Relaxed structures from a DFT study of Sn on Ga's site in Ga2O3 (C2/m)

They can include metastable forms and reference structures, such as a clean host or a free molecule. Learned potentials proposed many of the starting structures, and made any amorphous part.

A periodic cell (Ga67O102Sn, charge +1), relaxed in HSE06:
170
Lattice="-3.3664 -4.563 -11.2802 -1.3865 -12.168 5.6401 -10.8923 6.084 -5.6401" pbc="T T T"
Ga -13.563 1.519 -15.256
O -13.095 -4.567 -13.486
O -13.108 -1.52 -13.484
O -13.093 1.527 -13.484
Ga -10.199 -3.05 -12.94
Ga -10.199 -0.013 -12.94
O -9.212 -4.571 -12.651
O -9.209 -1.53 -12.65
Ga -13.441 -6.084 -12.329
Ga -13.426 -3.046 -12.33
Ga -13.425 0.005 -12.327
O -11.544 -6.09 -11.642
O -5.41 -4.568 -11.642
O -11.545 -3.042 -11.645
O -11.543 0.001 -11.644
O -13.606 -7.607 -10.917
O -7.459 -6.087 -10.928
O -13.598 -4.566 -10.921
O -7.461 -3.046 -10.92
O -13.595 -1.52 -10.92
Ga -11.718 -10.658 -10.242
Ga -11.719 -7.605 -10.242
Ga -5.569 -6.086 -10.237
Ga -11.715 -4.554 -10.244
Ga -5.571 -3.05 -10.232
Ga -11.71 -1.517 -10.233
Ga -11.716 1.52 -10.229
O -9.797 -7.607 -9.873
O -3.658 -6.086 -9.905
O -9.802 -4.548 -9.916
O -9.796 -1.513 -9.913
O -9.797 1.52 -9.915
Ga -8.821 -9.147 -9.675
Ga -8.821 -6.067 -9.676
Ga -8.807 -3.03 -9.63
Ga -8.809 0.002 -9.617
O -12.048 -12.173 -9.074
O -12.057 -9.134 -9.091
O -5.922 -7.606 -9.07
O -12.059 -6.077 -9.091
O -5.916 -4.57 -9.074
O -12.049 -3.039 -9.076
O -5.914 -1.528 -9.075
O -12.05 0.002 -9.074
O -12.037 3.045 -9.073
O -8.348 -12.197 -7.854
O -8.357 -9.187 -7.88
O -8.358 -6.024 -7.88
O -8.35 -3.014 -7.852
O -8.345 0.014 -7.846
Ga -5.451 -13.69 -7.3
Ga -5.45 -10.651 -7.301
Ga -11.65 -9.164 -7.317
Ga -5.383 -7.605 -7.321
Ga -11.652 -6.048 -7.317
Ga -5.455 -4.563 -7.301
Ga -11.595 -3.031 -7.3
Ga -5.459 -1.523 -7.3
Ga -11.591 0.006 -7.299
Ga -11.591 3.044 -7.294
O -4.464 -12.168 -7.008
O -10.602 -10.647 -7.015
O -4.449 -9.139 -7.006
O -10.683 -7.605 -7.04
O -4.448 -6.071 -7.007
O -10.607 -4.563 -7.015
O -4.471 -3.043 -7.007
O -10.601 -1.515 -7.011
O -10.6 1.525 -7.01
O -10.599 4.565 -7.016
Ga -8.682 -13.718 -6.69
Ga -8.69 -10.722 -6.685
Sn -8.702 -7.606 -6.673
Ga -8.696 -4.489 -6.685
Ga -2.56 -3.041 -6.683
Ga -8.69 -1.494 -6.687
Ga -8.689 1.526 -6.677
O -6.797 -13.69 -6.003
O -6.805 -10.637 -6.004
O -12.947 -9.129 -5.997
O -6.747 -7.605 -6.012
O -12.95 -6.08 -5.997
O -6.808 -4.575 -6.005
O -6.802 -1.523 -6.002
O -6.799 1.521 -5.999
O -8.848 -12.17 -5.277
O -8.854 -9.138 -5.254
O -8.857 -6.071 -5.254
O -2.706 -4.561 -5.277
O -8.854 -3.04 -5.276
O -2.715 -1.522 -5.275
O -8.852 0.003 -5.276
O -8.849 3.043 -5.274
Ga -6.952 -12.184 -4.589
Ga -6.917 -9.158 -4.556
Ga -13.107 -7.603 -4.59
Ga -6.92 -6.057 -4.557
Ga -6.957 -3.03 -4.592
Ga -6.962 0.003 -4.59
Ga -6.959 3.037 -4.589
O -5.046 -15.214 -4.267
O -5.042 -12.17 -4.268
O -5.023 -9.133 -4.268
O -11.173 -7.602 -4.296
O -5.026 -6.085 -4.269
O -11.187 -4.554 -4.275
O -5.047 -3.047 -4.269
O -11.186 -1.516 -4.269
O -5.049 -0.005 -4.27
O -11.185 1.524 -4.264
Ga -4.057 -13.694 -3.977
Ga -4.038 -10.659 -3.977
Ga -4.035 -7.609 -3.979
Ga -4.044 -4.559 -3.981
Ga -10.201 -3.034 -3.975
Ga -4.062 -1.524 -3.983
Ga -10.197 0.003 -3.978
Ga -10.191 3.042 -3.98
Ga -10.223 -9.13 -3.947
Ga -10.226 -6.071 -3.947
O -7.279 -7.607 -3.45
O -7.295 -10.659 -3.429
O -7.296 -4.554 -3.431
O -7.3 -1.521 -3.436
O -7.299 1.519 -3.432
O -3.595 -13.69 -2.202
O -3.59 -10.654 -2.201
O -9.73 -9.12 -2.195
O -3.591 -7.609 -2.204
O -9.731 -6.082 -2.195
O -3.59 -4.565 -2.208
O -9.736 -3.043 -2.203
O -3.591 -1.528 -2.212
O -3.59 1.506 -2.211
Ga -6.838 -7.605 -1.659
Ga -6.837 -4.559 -1.654
Ga -6.839 -1.524 -1.663
Ga -6.84 -10.651 -1.648
O -5.855 -12.172 -1.37
O -5.85 -9.127 -1.382
O -5.849 -6.083 -1.38
O -11.989 -4.563 -1.372
O -5.848 -3.042 -1.357
Ga -3.929 -6.089 -1.054
Ga -3.927 -3.046 -1.059
Ga -3.929 -0.01 -1.057
Ga -3.948 -12.171 -1.041
Ga -3.934 -9.13 -1.047
Ga -10.077 -7.602 -1.032
Ga -10.078 -4.558 -1.038
O -2.044 -9.126 -0.363
O -8.183 -7.605 -0.366
O -2.043 -6.082 -0.363
O -8.18 -4.561 -0.36
O -2.043 -3.042 -0.359
O -4.102 -10.647 0.363
O -4.097 -7.605 0.359
O -10.24 -6.088 0.364
O -4.094 -4.565 0.351
Ga -2.216 -10.64 1.05
Ga -2.207 -7.603 1.047
Ga -2.203 -4.566 1.043
O -6.433 -9.135 1.366
O -6.436 -6.102 1.362
Ga -5.441 -7.621 1.65
Ga -5.446 -10.655 1.657
O -2.532 -12.167 2.205
O -2.545 -9.122 2.206
O -2.548 -6.081 2.206
Ga -2.086 -12.167 3.984

A periodic cell (Ga67O102Sn, charge +1), relaxed in DD-r2SCAN (26.5% exact exchange):
170
Lattice="-3.3153 -4.5262 -11.2031 -1.3831 -12.0698 5.6015 -10.7797 6.0349 -5.6015" pbc="T T T"
Ga -13.404 1.508 -15.151
O -12.94 -4.529 -13.394
O -12.953 -1.506 -13.392
O -12.937 1.517 -13.392
Ga -10.086 -3.024 -12.852
Ga -10.086 -0.012 -12.852
O -9.101 -4.533 -12.566
O -9.098 -1.516 -12.566
Ga -13.291 -6.034 -12.243
Ga -13.276 -3.02 -12.245
Ga -13.275 0.007 -12.242
O -11.413 -6.04 -11.559
O -5.337 -4.53 -11.558
O -11.413 -3.016 -11.562
O -11.412 0.002 -11.56
O -7.373 -6.037 -10.857
O -13.462 -7.545 -10.846
O -13.454 -4.527 -10.85
O -7.375 -3.021 -10.848
O -13.451 -1.507 -10.849
Ga -11.592 -10.572 -10.172
Ga -11.593 -7.542 -10.172
Ga -5.501 -6.036 -10.165
Ga -11.589 -4.516 -10.175
Ga -5.503 -3.024 -10.162
Ga -11.584 -1.504 -10.163
Ga -11.59 1.509 -10.159
O -9.69 -7.544 -9.802
O -3.61 -6.036 -9.833
O -9.696 -4.509 -9.846
O -9.69 -1.5 -9.842
O -9.69 1.508 -9.844
Ga -8.718 -9.073 -9.609
Ga -8.718 -6.015 -9.61
Ga -8.703 -3.004 -9.563
Ga -8.705 0.003 -9.551
O -11.927 -12.073 -9.011
O -11.938 -9.059 -9.029
O -5.86 -7.544 -9.004
O -11.939 -6.027 -9.029
O -5.853 -4.532 -9.01
O -11.929 -3.013 -9.013
O -5.852 -1.514 -9.012
O -11.929 0.003 -9.011
O -11.916 3.021 -9.01
O -8.249 -12.098 -7.8
O -8.259 -9.114 -7.828
O -8.26 -5.972 -7.828
O -8.25 -2.989 -7.799
O -8.246 0.015 -7.792
Ga -5.391 -10.564 -7.251
Ga -11.537 -9.089 -7.268
Ga -5.322 -7.543 -7.269
Ga -11.539 -5.998 -7.267
Ga -5.396 -4.524 -7.25
Ga -11.478 -3.005 -7.25
Ga -5.392 -13.579 -7.25
Ga -5.401 -1.509 -7.25
Ga -11.475 0.006 -7.248
Ga -11.474 3.021 -7.244
O -4.408 -12.07 -6.963
O -10.49 -10.559 -6.969
O -4.392 -9.065 -6.96
O -10.574 -7.543 -6.995
O -4.392 -6.02 -6.961
O -10.495 -4.526 -6.969
O -4.415 -3.017 -6.962
O -10.488 -1.502 -6.965
O -10.486 1.514 -6.965
O -10.485 4.528 -6.97
Ga -8.588 -13.606 -6.643
Ga -8.597 -10.635 -6.638
Sn -8.608 -7.543 -6.632
Ga -8.602 -4.452 -6.639
Ga -2.524 -3.015 -6.636
Ga -8.596 -1.481 -6.64
Ga -8.594 1.515 -6.631
O -6.72 -13.579 -5.957
O -6.728 -10.55 -5.959
O -12.813 -9.054 -5.951
O -6.671 -7.543 -5.967
O -12.816 -6.03 -5.951
O -6.732 -4.537 -5.96
O -6.726 -1.51 -5.957
O -6.723 1.509 -5.953
O -8.759 -12.072 -5.244
O -8.764 -9.065 -5.222
O -8.767 -6.02 -5.222
O -2.675 -4.523 -5.244
O -8.765 -3.014 -5.243
O -2.683 -1.509 -5.241
O -8.763 0.004 -5.243
O -8.759 3.02 -5.242
Ga -6.881 -12.085 -4.557
Ga -12.977 -7.541 -4.559
Ga -6.886 -3.004 -4.561
Ga -6.891 0.004 -4.558
Ga -6.888 3.014 -4.558
Ga -6.847 -9.083 -4.525
Ga -6.85 -6.007 -4.526
O -11.062 -7.539 -4.264
O -4.994 -15.09 -4.233
O -4.99 -12.071 -4.236
O -4.971 -9.058 -4.235
O -4.974 -6.036 -4.236
O -11.077 -4.516 -4.242
O -4.995 -3.022 -4.236
O -11.076 -1.502 -4.237
O -4.998 -0.004 -4.238
O -11.075 1.513 -4.231
Ga -3.986 -7.546 -3.951
Ga -3.995 -4.522 -3.953
Ga -4.013 -1.511 -3.955
Ga -10.084 3.019 -3.952
Ga -4.008 -13.582 -3.949
Ga -3.989 -10.572 -3.949
Ga -10.114 -9.056 -3.921
Ga -10.117 -6.02 -3.92
Ga -10.094 -3.008 -3.947
Ga -10.09 0.004 -3.949
O -7.229 -10.572 -3.404
O -7.213 -7.544 -3.426
O -7.23 -4.516 -3.407
O -7.234 -1.508 -3.411
O -7.233 1.508 -3.407
O -3.549 -13.578 -2.186
O -3.544 -10.568 -2.186
O -9.626 -9.045 -2.181
O -3.546 -7.547 -2.189
O -9.626 -6.032 -2.18
O -3.545 -4.527 -2.193
O -9.633 -3.018 -2.188
O -3.546 -1.515 -2.197
O -3.545 1.495 -2.196
Ga -6.777 -1.51 -1.652
Ga -6.778 -10.563 -1.637
Ga -6.776 -7.543 -1.649
Ga -6.776 -4.521 -1.643
O -5.796 -12.073 -1.363
O -5.791 -9.052 -1.375
O -5.79 -6.033 -1.374
O -11.871 -4.526 -1.365
O -5.789 -3.016 -1.35
Ga -3.887 -3.02 -1.051
Ga -3.908 -12.071 -1.032
Ga -3.894 -9.055 -1.039
Ga -9.978 -7.54 -1.025
Ga -3.89 -6.039 -1.047
Ga -9.979 -4.52 -1.03
Ga -3.889 -0.008 -1.049
O -2.023 -9.052 -0.356
O -8.103 -7.543 -0.359
O -2.022 -6.032 -0.356
O -8.1 -4.523 -0.354
O -2.021 -3.017 -0.352
O -4.059 -4.527 0.346
O -4.068 -10.56 0.358
O -4.062 -7.543 0.353
O -10.147 -6.038 0.358
Ga -2.199 -10.553 1.043
Ga -2.191 -7.54 1.04
Ga -2.187 -4.528 1.037
O -6.378 -9.061 1.36
O -6.382 -6.053 1.355
Ga -5.394 -10.568 1.647
Ga -5.389 -7.559 1.639
O -2.52 -12.068 2.192
O -2.534 -9.048 2.192
O -2.537 -6.031 2.193
Ga -2.078 -12.068 3.957

A periodic cell (Ga67O102Sn, charge +1), relaxed in r2SCAN:
170
Lattice="-3.3555 -4.5596 -11.2827 -1.3864 -12.1589 5.6413 -10.8701 6.0794 -5.6413" pbc="T T T"
Ga -13.527 1.519 -15.256
O -13.048 -4.562 -13.489
O -13.062 -1.517 -13.487
O -13.045 1.528 -13.486
Ga -10.181 -3.046 -12.946
Ga -10.181 -0.013 -12.946
O -9.188 -4.566 -12.658
O -9.185 -1.528 -12.658
Ga -13.41 -6.078 -12.331
Ga -13.395 -3.042 -12.333
Ga -13.394 0.006 -12.33
O -11.516 -6.084 -11.639
O -5.392 -4.563 -11.638
O -11.516 -3.038 -11.642
O -11.515 0.002 -11.64
O -13.581 -7.6 -10.925
O -7.444 -6.082 -10.937
O -13.572 -4.561 -10.93
O -7.446 -3.044 -10.928
O -13.57 -1.518 -10.928
Ga -11.695 -10.65 -10.243
Ga -11.696 -7.598 -10.243
Ga -5.556 -6.08 -10.237
Ga -11.692 -4.549 -10.246
Ga -5.558 -3.046 -10.233
Ga -11.686 -1.515 -10.234
Ga -11.692 1.52 -10.23
O -9.779 -7.6 -9.868
O -3.65 -6.08 -9.902
O -9.784 -4.542 -9.913
O -9.777 -1.512 -9.909
O -9.778 1.519 -9.913
Ga -8.798 -9.141 -9.677
Ga -8.798 -6.06 -9.678
Ga -8.783 -3.027 -9.628
Ga -8.784 0.003 -9.616
O -12.041 -12.163 -9.075
O -12.051 -9.126 -9.094
O -5.926 -7.599 -9.07
O -12.053 -6.071 -9.094
O -5.919 -4.565 -9.076
O -12.043 -3.035 -9.078
O -5.917 -1.525 -9.077
O -12.043 0.003 -9.076
O -12.029 3.044 -9.074
O -8.314 -12.187 -7.854
O -8.32 -9.186 -7.886
O -8.322 -6.012 -7.886
O -8.315 -3.011 -7.853
O -8.31 0.015 -7.847
Ga -5.443 -13.679 -7.304
Ga -5.443 -10.642 -7.305
Ga -11.636 -9.158 -7.321
Ga -5.373 -7.598 -7.324
Ga -11.638 -6.04 -7.321
Ga -5.447 -4.557 -7.305
Ga -11.577 -3.027 -7.304
Ga -5.452 -1.52 -7.304
Ga -11.573 0.007 -7.303
Ga -11.572 3.043 -7.298
O -4.451 -12.159 -7.014
O -10.58 -10.638 -7.021
O -4.436 -9.132 -7.012
O -10.668 -7.598 -7.047
O -4.435 -6.064 -7.012
O -10.585 -4.559 -7.021
O -4.458 -3.039 -7.013
O -10.578 -1.513 -7.017
O -10.577 1.525 -7.017
O -10.575 4.562 -7.023
Ga -8.663 -13.706 -6.691
Ga -8.672 -10.713 -6.686
Sn -8.683 -7.599 -6.682
Ga -8.678 -4.485 -6.686
Ga -2.552 -3.038 -6.684
Ga -8.671 -1.492 -6.688
Ga -8.67 1.526 -6.679
O -6.779 -13.68 -5.997
O -6.787 -10.63 -5.999
O -12.919 -9.121 -5.99
O -6.727 -7.598 -6.005
O -12.922 -6.074 -5.99
O -6.79 -4.569 -5.999
O -6.785 -1.52 -5.997
O -6.782 1.521 -5.993
O -8.834 -12.163 -5.283
O -8.839 -9.137 -5.26
O -8.842 -6.059 -5.26
O -2.703 -4.556 -5.283
O -8.84 -3.034 -5.283
O -2.711 -1.52 -5.281
O -8.838 0.005 -5.282
O -8.834 3.042 -5.281
Ga -6.939 -12.174 -4.589
Ga -6.905 -9.149 -4.556
Ga -13.083 -7.597 -4.59
Ga -6.908 -6.052 -4.558
Ga -6.944 -3.027 -4.593
Ga -6.949 0.004 -4.59
Ga -6.946 3.036 -4.589
O -5.037 -15.201 -4.262
O -5.033 -12.16 -4.263
O -5.014 -9.125 -4.263
O -11.153 -7.595 -4.293
O -5.017 -6.08 -4.264
O -11.168 -4.549 -4.271
O -5.039 -3.044 -4.264
O -11.166 -1.514 -4.265
O -5.041 -0.004 -4.265
O -11.166 1.524 -4.259
Ga -4.043 -13.683 -3.974
Ga -4.025 -10.65 -3.974
Ga -4.022 -7.602 -3.977
Ga -4.031 -4.555 -3.979
Ga -10.176 -3.03 -3.972
Ga -4.049 -1.521 -3.981
Ga -10.172 0.004 -3.975
Ga -10.166 3.041 -3.978
Ga -10.198 -9.123 -3.945
Ga -10.201 -6.065 -3.945
O -7.283 -7.6 -3.45
O -7.298 -10.65 -3.429
O -7.299 -4.549 -3.431
O -7.303 -1.519 -3.436
O -7.303 1.519 -3.432
O -3.57 -13.679 -2.201
O -3.565 -10.645 -2.2
O -9.693 -9.113 -2.196
O -3.567 -7.603 -2.204
O -9.694 -6.076 -2.195
O -3.565 -4.561 -2.208
O -9.7 -3.04 -2.203
O -3.566 -1.526 -2.212
O -3.565 1.507 -2.211
Ga -6.833 -10.641 -1.651
Ga -6.831 -7.598 -1.662
Ga -6.83 -4.555 -1.657
Ga -6.832 -1.521 -1.667
O -5.842 -12.162 -1.374
O -5.837 -9.119 -1.386
O -5.836 -6.077 -1.385
O -11.964 -4.559 -1.377
O -5.836 -3.038 -1.36
Ga -3.921 -6.084 -1.055
Ga -3.919 -3.042 -1.06
Ga -3.92 -0.008 -1.057
Ga -3.94 -12.16 -1.041
Ga -3.926 -9.121 -1.047
Ga -10.057 -7.596 -1.033
Ga -10.058 -4.554 -1.039
O -2.038 -9.118 -0.356
O -8.166 -7.599 -0.359
O -2.037 -6.077 -0.356
O -8.163 -4.557 -0.354
O -2.037 -3.039 -0.352
O -4.09 -4.56 0.345
O -4.099 -10.637 0.358
O -4.094 -7.598 0.354
O -10.225 -6.082 0.358
Ga -2.206 -7.596 1.048
Ga -2.202 -4.561 1.045
Ga -2.214 -10.631 1.052
O -6.425 -9.128 1.372
O -6.429 -6.098 1.367
Ga -5.433 -10.646 1.661
Ga -5.428 -7.614 1.654
O -2.546 -12.157 2.207
O -2.56 -9.114 2.207
O -2.562 -6.075 2.207
Ga -2.089 -12.157 3.983
